Relaxed structures: amorphous Ge19S63Se18

A learned potential made each cell by melting and quenching, and DFT then relaxed it at 0 K.

A cell of the glass, with its volume free (Ge19S63Se18), relaxed in r2SCAN+rVV10:
100
Lattice="14.1456 0 0 0 14.1456 0 0 0 14.1456" pbc="T T T"
S 7.888 13.458 0.166
Se 10.985 1.567 0.556
Se 12.938 4.985 0.715
S 9.251 5.988 0.794
S 2.67 10.917 0.805
Se 6.452 2.927 0.902
S 0.29 3.368 0.87
Se 10.51 7.827 0.853
S 12.009 11.23 0.891
S 2.223 7.291 0.99
S 6.48 10.23 1.039
S 7.407 6.473 1.496
S 2.967 1.377 1.939
Ge 7.158 12.19 1.875
Ge 4.555 10.819 2.011
Se 12.853 12.929 2.046
Ge 2.083 9.21 2.151
Ge 4.647 2.806 2.45
S 12.003 4.814 2.705
S 5.237 12.797 2.832
S 3.8 4.787 3.113
S 8.99 12.257 3.148
S 0.162 9.405 3.268
S 3.899 9.263 3.47
S 12.847 6.402 3.664
S 8.611 4.043 3.841
S 0.312 1.137 3.948
S 2.376 1.196 3.954
S 5.402 5.563 4.128
S 0.615 5.872 4.081
S 12.147 12.552 4.171
Se 5.687 1.857 4.374
Se 9.698 2.007 4.497
S 9.535 5.542 4.756
S 1.786 12.138 4.862
Ge 14.04 13.326 5.062
Ge 8.438 11.517 5.166
Ge 0.965 10.077 5.258
S 6.387 10.691 5.43
Ge 5.607 3.888 5.625
S 11.26 2.636 5.76
Se 0.348 4.446 5.791
S 9.545 9.689 5.932
S 2.475 8.682 6.151
Se 9.159 13.355 6.515
Ge 8.392 5.75 6.748
S 6.724 7.258 6.84
S 3.786 4.116 6.864
Ge 7.535 9.337 6.861
S 13.559 9.818 6.866
S 13.218 5.685 7.05
S 1.977 1.352 7.071
S 7.323 3.825 7.059
Se 13.217 13.615 7.288
S 5.659 0.857 7.475
S 10.346 2.81 7.712
Ge 0.978 8.507 7.808
Ge 3.877 2.148 7.917
S 2.39 11.907 8.084
Ge 1.223 13.791 8.276
S 9.963 5.985 8.365
Se 9.648 11.975 8.39
S 0.186 6.531 8.536
S 12.006 3.074 8.877
S 9.606 7.871 9.018
Se 7.253 10.375 8.986
Se 6.666 1.336 9.404
S 5.377 9.173 9.529
S 2.05 8.802 9.773
S 2.067 3.722 10.088
Ge 2.087 11.003 10.1
S 9.06 13.18 10.138
Se 3.955 2.452 10.247
S 5.778 5.464 10.306
S 1.429 0.327 10.392
Se 6.883 13.39 10.417
S 11.997 13.762 10.533
Ge 11.631 1.818 10.709
S 8.628 7.671 10.873
Se 0.01 11.083 11.246
S 4.402 6.556 11.306
S 3.905 11.616 11.299
S 4.969 9.837 11.38
Ge 13.976 13.407 11.461
S 9.554 1.911 11.63
S 6.725 4.129 11.664
Ge 2.664 5.121 11.692
S 13.112 2.957 11.89
S 9.646 9.058 11.932
Se 0.707 6.364 12.259
S 11.197 8.131 12.933
S 1.886 7.973 13.196
S 9.963 2.978 13.32
S 3.416 3.955 13.466
Ge 5.573 4.542 13.549
S 8.927 11.859 13.497
S 10.958 12.122 13.508
Se 0.302 14.019 13.706
Ge 13.202 1.904 13.855
S 6.055 6.705 14.123

A cell of the glass, with its volume free (Ge19S63Se18), relaxed in r2SCAN+rVV10:
100
Lattice="13.9528 0 0 0 13.9528 0 0 0 13.9528" pbc="T T T"
S 2.986 4.61 0.182
Ge 13.344 7.662 0.193
Se 5.97 1.398 0.424
S 13.684 3.273 0.385
S 9.077 8.133 0.616
S 8.002 2.197 0.789
Ge 10.55 9.793 0.856
Ge 10.157 13.307 1.007
Se 2.318 11.712 1.24
S 12.261 13.866 1.328
S 5.759 12.092 1.767
S 10.874 3.087 2.235
S 9.617 4.681 2.217
Se 0.603 7.39 2.248
S 4.137 11.015 2.31
Se 5.415 0.27 2.394
S 5.991 4.341 2.512
S 6.863 6.175 2.632
S 2.473 2.568 3.091
S 10.665 10.182 3.055
Se 8.586 10.966 3.14
Se 9.067 13.264 3.109
S 5.225 7.31 3.186
Se 10.501 6.297 3.425
S 0.068 9.047 3.566
S 10.539 2.156 4.049
S 13.73 0.503 4.311
S 13.397 4.29 4.445
S 5.609 3.982 4.511
Ge 1.901 1.149 4.732
Ge 1.643 3.941 4.652
S 2.343 6.028 4.746
Ge 4.573 5.952 4.879
S 2.876 13.096 4.948
Ge 12.579 2.29 5
S 13.099 7.889 5.116
S 3.721 9.244 5.441
Se 9.347 6.085 5.456
S 5.849 12.273 5.822
S 11.621 8.87 6.054
S 7.332 13.663 6.12
S 10.443 12.163 6.305
S 1.968 2.587 6.43
S 2.147 10.186 6.387
S 4.096 13.021 6.595
S 8.49 2.635 6.844
S 10.941 5.496 6.848
S 5.386 6.417 6.878
S 12.085 1.898 7.146
Ge 5.188 8.637 7.082
Se 7.54 9.139 7.148
Se 0.103 12.813 7.179
Ge 10.483 3.407 7.531
Ge 8.665 12.556 7.614
S 5.095 3.022 7.834
S 1.321 7.124 7.812
Ge 12.015 11.765 7.838
S 12.393 9.525 7.863
Ge 2.148 9.114 8.36
Ge 7.203 3.369 8.512
S 7.682 10.794 8.603
S 7.569 5.527 8.937
S 4.288 9.12 9.04
Se 1.306 12.595 9.199
S 0.015 4.287 9.327
Se 9.507 13.765 9.493
Ge 1.419 5.909 9.674
Ge 4.106 3.215 9.845
S 10.551 3.467 9.757
S 10.804 7.063 9.769
S 2.485 1.705 9.929
Se 0.93 10.401 9.964
Se 11.182 12.198 10.03
Ge 9.413 5.34 10.167
S 3.494 5.331 10.302
S 7.293 2.1 10.366
S 4.772 12.098 10.833
S 0.613 7.574 11.017
S 10.121 8.438 11.135
S 5.799 3.087 11.369
Se 13.751 3.992 11.635
Ge 1.413 2.294 11.85
S 3.257 12.79 11.999
S 6.37 11.704 12.095
Se 4.585 7.247 12.222
S 6.715 9.701 12.212
S 0.249 0.409 12.297
S 8.801 5.338 12.318
S 10.744 1.821 12.555
Ge 10.074 7.075 12.899
S 1.291 7.564 12.948
Se 2.291 11.009 12.976
S 3.114 2.719 13.327
S 9.184 0.921 13.469
S 11.928 6.052 13.573
S 5.392 8.874 13.576
Se 9.553 11.547 13.553
Ge 12.799 1.442 13.712
S 4.758 5.517 13.664
S 12.556 9.714 13.846

A cell of the glass, with its volume free (Ge19S63Se18), relaxed in r2SCAN+rVV10:
100
Lattice="14.1759 0 0 0 14.1759 0 0 0 14.1759" pbc="T T T"
Se 8.714 1.809 0.233
S 13.82 7.416 0.257
S 5.515 10.76 0.332
S 13.951 3.833 0.421
Se 4.153 7.099 0.492
Se 0.814 9.255 0.552
Se 11.578 11.994 0.727
Se 9.242 12.105 0.928
S 8.346 5.37 1.056
S 10.262 8.268 1.109
S 2.634 5.616 1.21
S 12.358 13.937 1.381
Ge 2.873 8.718 1.661
Se 3.773 10.922 1.726
S 5.578 2.263 1.775
Ge 12.25 7.591 1.868
Se 0.961 3.284 2.16
S 4.389 3.048 3.179
S 12.021 5.778 3.189
S 13.485 2.224 3.338
S 0.96 12.576 3.252
Ge 3.171 5.844 3.38
S 12.915 9.045 3.409
S 6.993 9.492 3.366
S 5.227 4.92 3.639
S 2.841 8 3.802
S 5.569 12.844 3.847
S 1.818 0.171 3.85
S 6.905 0.2 3.947
S 8.361 6.344 4.169
Se 10.786 0.388 4.295
Se 6.545 7.584 4.396
Se 1.841 10.986 4.435
S 0.457 1.388 4.793
Ge 12.446 7.305 4.761
Ge 6.569 11.077 4.919
S 12.019 12.856 4.976
S 2.375 4.776 5.218
S 0.357 4.772 5.391
S 8.511 2.609 5.62
S 8.429 11.972 5.755
Ge 6.685 1.3 5.915
Se 9.489 6.077 6.032
S 0.284 10.271 5.964
S 10.715 7.898 6.069
Ge 10.266 1.439 6.324
S 13.925 6.513 6.272
S 4.916 10.468 6.286
Se 5.061 2.894 6.587
S 11.842 2.833 7.081
Ge 11.604 12.707 7.18
S 1.458 9.377 7.337
S 2.487 0.261 7.5
S 6.293 13.982 7.536
S 7.976 8.786 7.603
Ge 8.83 10.838 7.642
S 4.807 7.101 7.667
S 11.08 10.637 7.757
S 13.68 13.207 7.801
Ge 5.783 9.136 7.857
S 10.017 14.091 7.945
Ge 4.523 1.086 8.015
S 2.281 10.777 8.605
S 8.619 3.615 8.729
S 1.353 3.424 8.76
Ge 10.842 3.527 8.966
S 12.016 5.408 9.149
Ge 1.987 1.352 9.387
S 5.518 6.272 9.402
S 8.149 11.914 9.522
Se 5.306 10.129 9.978
Ge 13.88 12.799 9.975
S 4.096 1.469 10.17
Se 1.054 10.876 10.436
S 9.35 7.24 10.524
S 7.418 10.35 10.587
Se 1.28 4.497 10.693
Ge 8.654 2.742 10.782
Se 13.214 8.105 10.827
S 0.636 0.444 10.907
S 7.416 0.914 10.885
S 10.865 2.361 10.884
S 4.138 6.628 10.9
Ge 11.429 6.55 10.977
S 11.221 10.821 11.21
S 12.074 12.682 11.326
S 3.348 4.815 11.422
S 7.742 4.488 11.821
S 8.618 7.904 12.32
S 12.318 9.506 12.313
S 11.299 5.478 12.96
S 4.998 11.956 12.951
S 8.661 12.552 13.013
Ge 7.5 0.292 13.053
S 13.907 2.177 13.403
Se 5.2 14.038 13.642
Se 11.988 1.225 13.894
Ge 7.515 3.784 13.899
Ge 9.633 6.634 13.884
S 5.334 3.32 14.154

A cell of the glass, with its volume free (Ge19S63Se18), relaxed in r2SCAN+rVV10:
100
Lattice="13.9989 0 0 0 13.9989 0 0 0 13.9989" pbc="T T T"
S 5.383 0.253 0.002
Ge 4.759 12.101 0.326
Ge 12.627 9.619 0.442
Ge 1.874 10.33 0.412
S 2.604 2.19 0.796
Se 13.328 5.176 0.877
S 3.726 3.906 1.218
S 12.853 11.715 1.152
Se 9.886 4.789 1.277
S 2.919 8.721 1.558
S 0.782 11.656 1.882
S 8.963 6.79 2.024
S 12.871 8.223 2.213
S 11.799 4.569 2.348
S 4.026 12.097 2.413
S 8.771 12.649 2.452
Se 6.332 9.203 2.75
S 7.707 0.305 2.876
Se 0.082 1.163 2.986
S 8.536 3.72 3.102
Ge 4.066 9.943 3.052
S 3.925 3.919 3.24
S 12.117 0.204 3.329
S 11.239 8.859 3.283
S 5.277 2.442 3.736
S 10.02 7.245 3.677
Se 9.106 1.842 3.838
S 8.734 11.284 4.048
S 4.085 0.87 4.32
Se 1.693 6.872 4.387
S 6.879 10.647 4.396
S 13.431 11.039 4.967
S 3.556 10.06 5.131
Ge 13.945 1.992 5.203
S 13.74 6.686 5.328
Ge 12.478 13.067 5.25
S 12.121 3.253 5.523
S 5.084 7.513 5.645
S 5.605 5.512 5.67
S 1.509 3.41 5.872
S 10.458 13.224 6.177
Ge 13.7 4.663 6.306
Ge 2.935 7.543 6.341
S 12.411 9.93 6.359
S 13.936 0.186 6.498
Ge 4.635 0.561 6.471
S 6.804 0.045 6.835
S 8.12 3.395 6.961
S 3.217 12.939 7.01
S 9.302 9.826 7.15
S 8.52 6.864 7.253
Ge 6.99 5.263 7.392
Se 1.868 9.317 7.507
S 4.58 2.411 7.734
S 2.841 5.699 7.707
Ge 10.437 11.657 7.787
Ge 6.764 1.955 7.967
S 5.87 10.589 8.064
S 12.545 10.968 8.134
Se 13.116 5.037 8.538
Ge 7.932 10.255 8.881
Ge 1.182 6.139 9.086
Ge 2.882 13.516 9.14
S 5.898 5.183 9.355
Ge 9.141 7.026 9.4
S 11.156 8.049 9.459
Se 1.762 1.57 9.607
Se 1.222 8.43 9.623
Se 9.059 12.24 9.616
S 12.078 0.073 9.863
S 1.301 12.122 9.91
Se 4.814 10.887 9.963
S 7.431 1.863 10.107
S 9.467 5.005 10.333
Se 4.906 13.219 10.347
Ge 7.438 4.069 10.503
Ge 0.236 13.993 10.498
Se 7.726 8.551 10.557
S 1.327 4.901 10.976
S 12.048 7.155 11.08
S 3.195 5 11.748
S 12.432 3.549 12.025
Ge 11.708 0.283 12.075
S 7.374 11.943 12.319
Se 10.616 2.367 12.502
S 4.805 7.734 12.506
S 13.846 0.144 12.708
S 6.891 4.045 12.69
S 10.815 7.338 12.692
S 3.125 11.464 12.933
S 3.126 6.709 12.951
Se 3.64 1.264 13.114
S 7.585 5.96 13.107
S 0.404 9.222 13.143
Se 8.485 13.668 13.142
Se 10.626 9.493 13.19
S 10.546 12.856 13.351
S 13.639 3.361 13.657
S 6.111 7.054 13.973
S 6.673 10.917 13.953

A cell of the glass, with its volume free (Ge19S63Se18), relaxed in r2SCAN+rVV10:
100
Lattice="13.9273 0 0 0 13.9273 0 0 0 13.9273" pbc="T T T"
Ge 12.254 3.476 0.125
Se 11.625 5.749 0.543
Se 3.894 0.38 0.612
S 2.606 10.813 0.567
Ge 8.165 10.77 0.649
S 12.894 12.631 0.579
S 8.102 5.28 0.901
Ge 7.345 7.394 0.874
S 7.369 0.014 0.963
S 9.059 8.813 1.326
S 6.031 10.834 1.312
S 9.004 12.802 1.368
S 2.239 0.59 2.072
S 13.322 3.131 2.081
S 12.597 9.604 2.19
Se 11.745 11.663 2.202
S 5.264 3.444 2.338
S 5.604 7.375 2.267
Ge 12.508 5.11 2.698
Ge 7.294 4.342 2.768
S 8.8 2.703 3.093
Ge 5.922 9.444 3.057
S 0.343 9.691 3.321
S 2.329 13.012 3.442
S 0.202 6.214 3.78
S 3.947 10.258 3.782
Se 13.283 0.033 4.079
S 4.536 3.161 4.238
S 10.83 5.09 4.197
S 6.855 12.634 4.444
S 11.272 0.795 4.451
S 2.967 4.452 4.475
S 7.23 5.592 4.617
S 10.815 7.099 4.594
S 7.517 9.085 4.572
S 0.666 1.786 4.968
Se 7.992 1.968 5.014
S 10.243 11.256 5.13
S 3.623 6.282 5.152
S 3.2 13.685 5.186
Ge 12.919 7.257 5.371
Se 13.643 9.533 5.453
Ge 8.059 11.05 5.478
S 3.502 9.607 5.64
Ge 5.12 12.701 5.857
S 13.501 3.017 6.066
Ge 10.836 13.237 6.089
Ge 7.764 4.064 6.158
Se 4.937 10.628 7.036
S 3.392 6.381 7.191
S 12.801 12.923 7.21
S 5.508 0.51 7.274
S 9.622 4.638 7.287
S 13.26 6.138 7.32
S 6.96 7.301 7.633
Se 9.163 13.913 7.619
Se 5.992 3.615 7.678
S 7.71 10.905 7.727
S 13.817 2.672 8.099
Ge 5.359 5.827 8.127
Se 10.195 8.28 8.34
Ge 8.81 6.346 8.48
S 9.324 11.893 8.534
S 13.507 9.351 8.697
Se 11.934 1.849 8.83
S 1.978 11.559 8.751
S 2.342 13.554 8.768
Ge 12.335 7.441 8.894
S 12.336 13.59 9.074
S 6.059 13.654 9.071
S 3.049 2.854 9.791
S 12.681 10.581 10.146
S 1.469 5.98 10.171
Ge 4.098 13.715 10.187
S 4.968 6.17 10.288
S 8.779 2.38 10.476
Se 8.4 5.636 10.722
Ge 0.863 11.205 10.71
Ge 3.266 4.834 10.822
S 9.885 4.021 10.979
S 12.08 6.697 10.998
S 3.761 1.675 11.364
S 4.372 12.023 11.598
Se 8.275 8.637 11.749
S 1.778 9.373 11.665
S 7.248 2.263 11.837
Ge 13.915 5.617 11.777
Se 13.496 3.282 12.031
Se 0.904 13.192 12.022
Se 8.171 10.968 12.2
S 11.34 0.612 12.316
Se 7.043 0.223 12.675
S 6.494 7.882 12.788
S 3.455 4.597 13.046
S 11.512 12.63 12.962
Ge 2.891 12.619 13.182
S 2.776 6.513 13.422
S 1.086 9.825 13.537
S 0.767 6.329 13.794
Se 10.436 1.91 13.909

A cell of the glass, with its volume free (Ge19S63Se18), relaxed in r2SCAN+rVV10:
100
Lattice="14.1013 0 0 0 14.1013 0 0 0 14.1013" pbc="T T T"
Se 1.132 1.097 0.072
S 5.18 13.244 0.14
S 1.013 4.977 0.246
S 5.399 9.55 0.213
S 1.669 9.331 0.341
Ge 6.444 5.857 0.847
Ge 3.082 5.014 1.142
Ge 6.097 11.495 1.193
S 7.055 2.001 1.272
S 3.679 2.848 1.322
S 8.28 11.892 1.346
S 2.041 13.535 1.261
Se 7.805 7.764 1.408
Ge 13.846 9.059 1.448
S 10.36 0.429 1.709
S 14.084 4.378 1.924
S 12.848 11.002 1.896
Se 11.09 6.329 1.989
Ge 5.507 3.01 2.579
Ge 8.646 1.472 2.741
S 9.044 6.545 2.786
S 6.115 5.106 2.932
S 2.918 6.09 3.089
Ge 0.734 5.914 3.405
Se 5.246 11.27 3.419
Se 13.774 8.019 3.562
Ge 8.374 12.267 3.562
S 13.537 13.963 3.595
Ge 11.323 0.036 3.685
S 2.004 11.451 3.667
Ge 13.896 11.764 3.707
Se 9.743 3.267 3.82
S 7.721 0.169 4.27
S 4.564 0.449 4.48
S 7.09 10.702 4.489
Se 10.497 12.045 4.543
S 5.288 2.386 4.716
S 11.104 1.903 4.937
Se 1.517 2.133 4.932
S 4.598 8.121 5.112
S 0.252 5.171 5.489
S 13.103 10.811 5.587
Ge 2.412 10.82 5.792
S 1.914 4.083 5.943
S 2.776 8.586 5.905
S 1.45 0.58 6.468
Ge 3.64 14.1 6.473
S 5.871 7.93 6.732
S 4.139 11.903 6.683
Se 11.157 8.093 7.101
Se 0.513 11.358 7.097
S 8.366 2.259 7.25
S 10.353 13.917 7.645
S 11.316 4.6 7.724
S 8.423 0.312 7.975
S 4.855 1.06 8.019
S 5.434 4.553 7.954
Se 4.707 6.679 8.1
Se 0.245 7.43 8.357
S 11.41 9.828 8.448
Ge 10.042 2.964 8.58
S 8.272 6.391 8.685
Ge 10.512 6.438 8.729
S 11.345 1.146 8.911
S 7.692 10.188 9.268
S 0.689 1.959 9.51
S 5.487 10.114 9.505
S 1.958 7.743 9.717
Ge 12.851 8.691 9.74
S 2.479 12.848 9.705
S 5.753 4.091 9.9
Ge 4.345 14.072 9.94
Ge 7.796 4.976 10.33
S 9.415 3.48 10.662
Se 6.276 12.951 10.679
Se 11.453 7.051 10.819
S 8.42 9.114 10.762
Ge 1.664 0.488 10.897
S 0.413 3.465 10.907
S 5.065 8.867 10.994
S 13.954 10.084 11.103
S 7.276 0.812 11.316
S 12.579 3.507 11.424
Se 10.245 13.335 11.477
S 3.611 1.35 11.569
Se 1.472 6.746 11.622
S 7.855 6.13 12.257
S 8.538 10.272 12.481
S 0.211 14.085 12.531
S 4.343 9.971 12.61
Se 10.486 11.287 12.576
S 8.602 0.241 12.685
Ge 0.44 8.606 12.704
S 12.343 2.576 13.361
S 7.611 4.51 13.569
Se 4.415 6.279 13.771
S 10.605 3.465 13.922
S 12.684 8.155 13.873
S 10.901 5.482 14.058
S 3.247 12.525 14.095
